Relaxed structures: P-3m1 SrMg2Sb2(0001) on P-3m1 La2O3(0001)

3 cells of SrMg2Sb2(0001) on 4 of La2O3(0001), with [01-10] along [11-20]; the film is strained by −3.9% and −3.9% in the plane and +2.5% along its normal. The learned potential PET-MAD placed the film on the substrate, for up to three pairs of terminations. DFT then relaxed up to 6 Å on each side of the interface, with the rest of the substrate held and the rest of the film rigid, and the same atoms of each slab alone.

The interface (24 La, 18 Mg, 36 O, 18 Sb and 9 Sr atoms), relaxed in r2SCAN+rVV10:
105
Lattice="7.8482 0 0 -3.9241 6.7967 0 0 0 53.76" pbc="T T F"
O -0.001 2.262 6.61
O 3.923 2.262 6.61
O -1.963 5.66 6.61
O 1.961 5.66 6.61
La 1.959 1.127 7.238
La 5.883 1.127 7.238
La -0.003 4.525 7.238
La 3.921 4.525 7.238
O 0.003 0.007 8.773
O 3.927 0.007 8.773
O -1.959 3.405 8.773
O 1.965 3.405 8.773
La -0.003 2.263 10.267
La 3.921 2.263 10.267
La -1.965 5.662 10.267
La 1.959 5.662 10.267
O 1.964 1.134 10.941
O 5.888 1.134 10.941
O 0.002 4.532 10.941
O 3.926 4.532 10.941
O 0 2.266 12.707
O 3.924 2.266 12.707
O -1.962 5.664 12.707
O 1.962 5.664 12.707
La 1.962 1.133 13.365
La 5.886 1.133 13.365
La 0 4.531 13.365
La 3.924 4.531 13.365
O 0 0 14.855
O 3.924 0 14.855
O -1.962 3.398 14.855
O 1.962 3.398 14.855
La 0 2.266 16.346
La 3.924 2.266 16.346
La -1.962 5.664 16.346
La 1.962 5.664 16.346
O 1.962 1.133 17.004
O 5.886 1.133 17.004
O 0 4.531 17.004
O 3.924 4.531 17.004
O 0 2.266 18.676
O 3.911 2.285 18.878
O -1.973 5.642 18.875
O 1.986 5.665 18.877
La 1.898 1.144 19.457
La 5.929 1.182 19.457
La 0.021 4.471 19.457
La 3.924 4.531 19.525
O -0.187 0.356 20.989
O 1.746 3.056 20.993
O -1.56 3.381 20.991
O -0.002 6.791 21.192
O 3.923 4.53 21.984
La 3.691 2.233 22.493
La -1.82 5.476 22.494
La 2.048 5.878 22.49
La -0.001 2.263 22.553
O 1.858 0.886 23.331
O 5.724 1.341 23.329
O 0.264 4.561 23.331
Mg 1.483 0.343 25.236
Mg 5.442 1.935 25.235
Mg 0.921 4.507 25.237
Sb 3.924 4.527 25.379
Sb -0.002 2.262 26.446
Sb -0.001 6.792 26.442
Sr 2.653 2.31 28.313
Sr -1.372 4.536 28.313
Sr 2.637 6.735 28.314
Sb 5.23 2.262 30.378
Sb 1.306 4.527 30.378
Sb -2.618 6.793 30.378
Mg -0.003 2.261 31.337
Mg 3.921 4.527 31.337
Mg -0.003 6.792 31.337
Mg 5.228 2.26 33.299
Mg 1.304 4.525 33.299
Mg -2.621 6.791 33.299
Sb -0.004 2.261 34.258
Sb 3.92 4.527 34.258
Sb -0.004 6.792 34.258
Sr 2.613 2.261 36.327
Sr -1.311 4.526 36.327
Sr 2.613 6.792 36.327
Sb 5.23 2.262 38.395
Sb 1.306 4.527 38.395
Sb -2.618 6.793 38.395
Mg -0.003 2.261 39.354
Mg 3.921 4.527 39.354
Mg -0.003 6.792 39.354
Mg 5.228 2.26 41.316
Mg 1.304 4.525 41.316
Mg -2.621 6.791 41.316
Sb -0.004 2.261 42.275
Sb 3.92 4.527 42.275
Sb -0.004 6.792 42.275
Sr 2.614 2.262 44.334
Sr -1.31 4.527 44.334
Sr 2.614 6.793 44.334
Sb 5.226 2.261 46.481
Sb 1.301 4.527 46.481
Sb -2.623 6.793 46.481
Mg -0.008 2.263 47.185
Mg 3.916 4.529 47.185
Mg -0.008 6.794 47.185

The strained slab of P-3m1 SrMg2Sb2(0001) alone (18 Mg, 18 Sb and 9 Sr atoms), relaxed in r2SCAN+rVV10:
45
Lattice="7.8482 0 0 -3.9241 6.7967 0 0 0 35.84" pbc="T T F"
Mg 5.226 2.26 7.061
Mg 1.3 4.526 7.061
Mg -2.623 6.792 7.061
Sb -0.006 2.259 7.767
Sb 3.919 4.524 7.765
Sb -0.006 6.79 7.766
Sr 2.612 2.258 9.913
Sr -1.313 4.523 9.913
Sr 2.612 6.788 9.913
Sb 5.227 2.261 11.973
Sb 1.303 4.526 11.973
Sb -2.622 6.792 11.973
Mg -0.006 2.26 12.931
Mg 3.918 4.526 12.931
Mg -0.006 6.791 12.931
Mg 5.224 2.259 14.894
Mg 1.3 4.524 14.894
Mg -2.624 6.79 14.894
Sb -0.007 2.26 15.852
Sb 3.917 4.526 15.852
Sb -0.007 6.791 15.852
Sr 2.61 2.26 17.921
Sr -1.314 4.525 17.921
Sr 2.61 6.791 17.921
Sb 5.227 2.261 19.99
Sb 1.303 4.526 19.99
Sb -2.622 6.792 19.99
Mg -0.006 2.26 20.949
Mg 3.918 4.526 20.949
Mg -0.006 6.791 20.949
Mg 5.224 2.259 22.911
Mg 1.3 4.524 22.911
Mg -2.624 6.79 22.911
Sb -0.007 2.26 23.87
Sb 3.917 4.526 23.87
Sb -0.007 6.791 23.87
Sr 2.61 2.261 25.929
Sr -1.314 4.527 25.929
Sr 2.61 6.792 25.929
Sb 5.222 2.26 28.076
Sb 1.298 4.526 28.076
Sb -2.626 6.792 28.076
Mg -0.012 2.262 28.779
Mg 3.912 4.528 28.779
Mg -0.012 6.793 28.779
